Relaxed surfaces of TbNiGe (Pnma)

Miller indices refer to the conventional cell with roughly a = 6.9 Å, b = 4.2 Å, c = 7.2 Å. A slab's termination, or an adsorbate's site, needn't be the most stable one. Unless it was free, the lattice is the bulk crystal's, which may come from another functional.

A (100) slab (8 Ge, 8 Ni and 8 Tb atoms), relaxed in RPBE:
24
Lattice="4.2849 0 0 0 7.3731 0 0 0 29.3804" pbc="T T F"
Tb 1.071 5.362 7.941
Ge 1.071 0.717 9.016
Ni 3.214 6.697 9.127
Ge 3.214 4.271 9.707
Ni 1.071 3.099 9.878
Tb 3.214 1.538 10.985
Tb 1.071 5.831 11.288
Ni 3.214 4.274 12.545
Ge 1.071 3.003 12.558
Ni 1.071 0.592 13.345
Ge 3.214 6.722 13.296
Tb 3.214 2.156 14.598
Tb 1.071 5.218 14.782
Ni 3.214 6.782 16.036
Ge 1.071 0.651 16.085
Ni 1.071 3.099 16.836
Ge 3.214 4.37 16.822
Tb 3.214 1.542 18.092
Tb 1.071 5.835 18.395
Ni 3.214 4.274 19.503
Ge 1.071 3.102 19.673
Ni 1.071 0.676 20.253
Ge 3.214 6.656 20.364
Tb 3.214 2.011 21.439

A (100) slab with CO added as an adsorbate (1 C, 16 Ge, 16 Ni, 1 O and 16 Tb atoms), relaxed in RPBE with the first 24 atoms held:
50
Lattice="4.2849 7.3731 0 -4.2849 7.3731 0 0 0 29.3804" pbc="T T F"
Tb 1.071 5.362 6.691
Tb 1.071 12.735 6.691
Ge -3.214 8.09 7.766
Ge 1.071 8.09 7.766
Ni -1.071 6.697 7.877
Ni 3.214 6.697 7.877
Ge -1.071 4.271 8.457
Ge -1.071 11.644 8.457
Ni 1.071 3.099 8.628
Ni 1.071 10.472 8.628
Tb -1.071 8.911 9.735
Tb 3.214 8.911 9.735
Tb -3.214 5.831 10.038
Tb 1.071 5.831 10.038
Ge 1.071 3.003 11.308
Ni -1.071 4.274 11.295
Ge 1.071 10.376 11.308
Ni -1.071 11.648 11.295
Ge -1.071 6.722 12.046
Ge 3.214 6.722 12.046
Ni -3.214 7.965 12.095
Ni 1.071 7.965 12.095
Tb -1.071 2.156 13.348
Tb -1.071 9.529 13.348
Tb 1.076 5.202 13.527
Tb 1.067 12.576 13.527
Ni -1.071 6.782 14.735
Ni 3.214 6.774 14.773
Ge -3.213 8.019 14.827
Ge 1.071 8.019 14.827
Ni 1.047 3.082 15.596
Ge -1.071 4.365 15.56
Ni 1.095 10.455 15.596
Ge -1.071 11.74 15.62
Tb -1.071 8.916 16.834
Tb 3.214 8.863 16.847
Tb -3.187 5.861 17.114
Tb 1.045 5.861 17.114
Ge 1.04 3.083 18.317
Ni -1.071 4.32 18.289
Ge 1.103 10.456 18.317
Ni -1.071 11.65 18.32
Ni -3.2 8.112 19.03
Ni 1.058 8.112 19.03
Ge -1.071 6.727 19.127
Ge 3.214 6.775 19.194
C -1.072 12.246 20.06
Tb -1.071 2.212 20.192
Tb -1.071 9.548 20.248
O -1.072 11.764 21.215

A (100) slab with CO added as an adsorbate (1 C, 16 Ge, 16 Ni, 1 O and 16 Tb atoms), relaxed in RPBE with the first 24 atoms held:
50
Lattice="4.2849 7.3731 0 -4.2849 7.3731 0 0 0 29.3804" pbc="T T F"
Tb 1.071 5.362 6.691
Tb 1.071 12.735 6.691
Ge -3.214 8.09 7.766
Ge 1.071 8.09 7.766
Ni -1.071 6.697 7.877
Ni 3.214 6.697 7.877
Ge -1.071 4.271 8.457
Ge -1.071 11.644 8.457
Ni 1.071 3.099 8.628
Ni 1.071 10.472 8.628
Tb -1.071 8.911 9.735
Tb 3.214 8.911 9.735
Tb -3.214 5.831 10.038
Tb 1.071 5.831 10.038
Ge 1.071 3.003 11.308
Ni -1.071 4.274 11.295
Ge 1.071 10.376 11.308
Ni -1.071 11.648 11.295
Ge -1.071 6.722 12.046
Ge 3.214 6.722 12.046
Ni -3.214 7.965 12.095
Ni 1.071 7.965 12.095
Tb -1.071 2.156 13.348
Tb -1.071 9.529 13.348
Tb 1.07 5.208 13.524
Tb 1.072 12.596 13.537
Ni -1.081 6.775 14.802
Ni 3.222 6.778 14.797
Ge 1.07 8.011 14.808
Ge -3.213 8.027 14.856
Ni 1.074 3.085 15.639
Ge -1.082 4.348 15.563
Ni 1.066 10.449 15.558
Ge -1.064 11.731 15.562
Tb -1.053 8.904 16.849
Tb 3.203 8.902 16.844
Tb 1.046 5.825 17.095
Tb -3.204 5.85 17.172
Ni -1.088 11.627 18.224
Ni -1.051 4.255 18.275
Ge 1.075 3.051 18.364
Ge 1.08 10.478 18.364
Ge 3.141 6.659 19.031
Ni 1.065 8.053 19.016
Ge -1.019 6.676 19.105
Ni -3.232 7.934 19.409
Tb -1.162 2.109 20.219
Tb -0.964 9.519 20.254
C -3.109 8.407 21.106
O -2.557 8.803 22.128
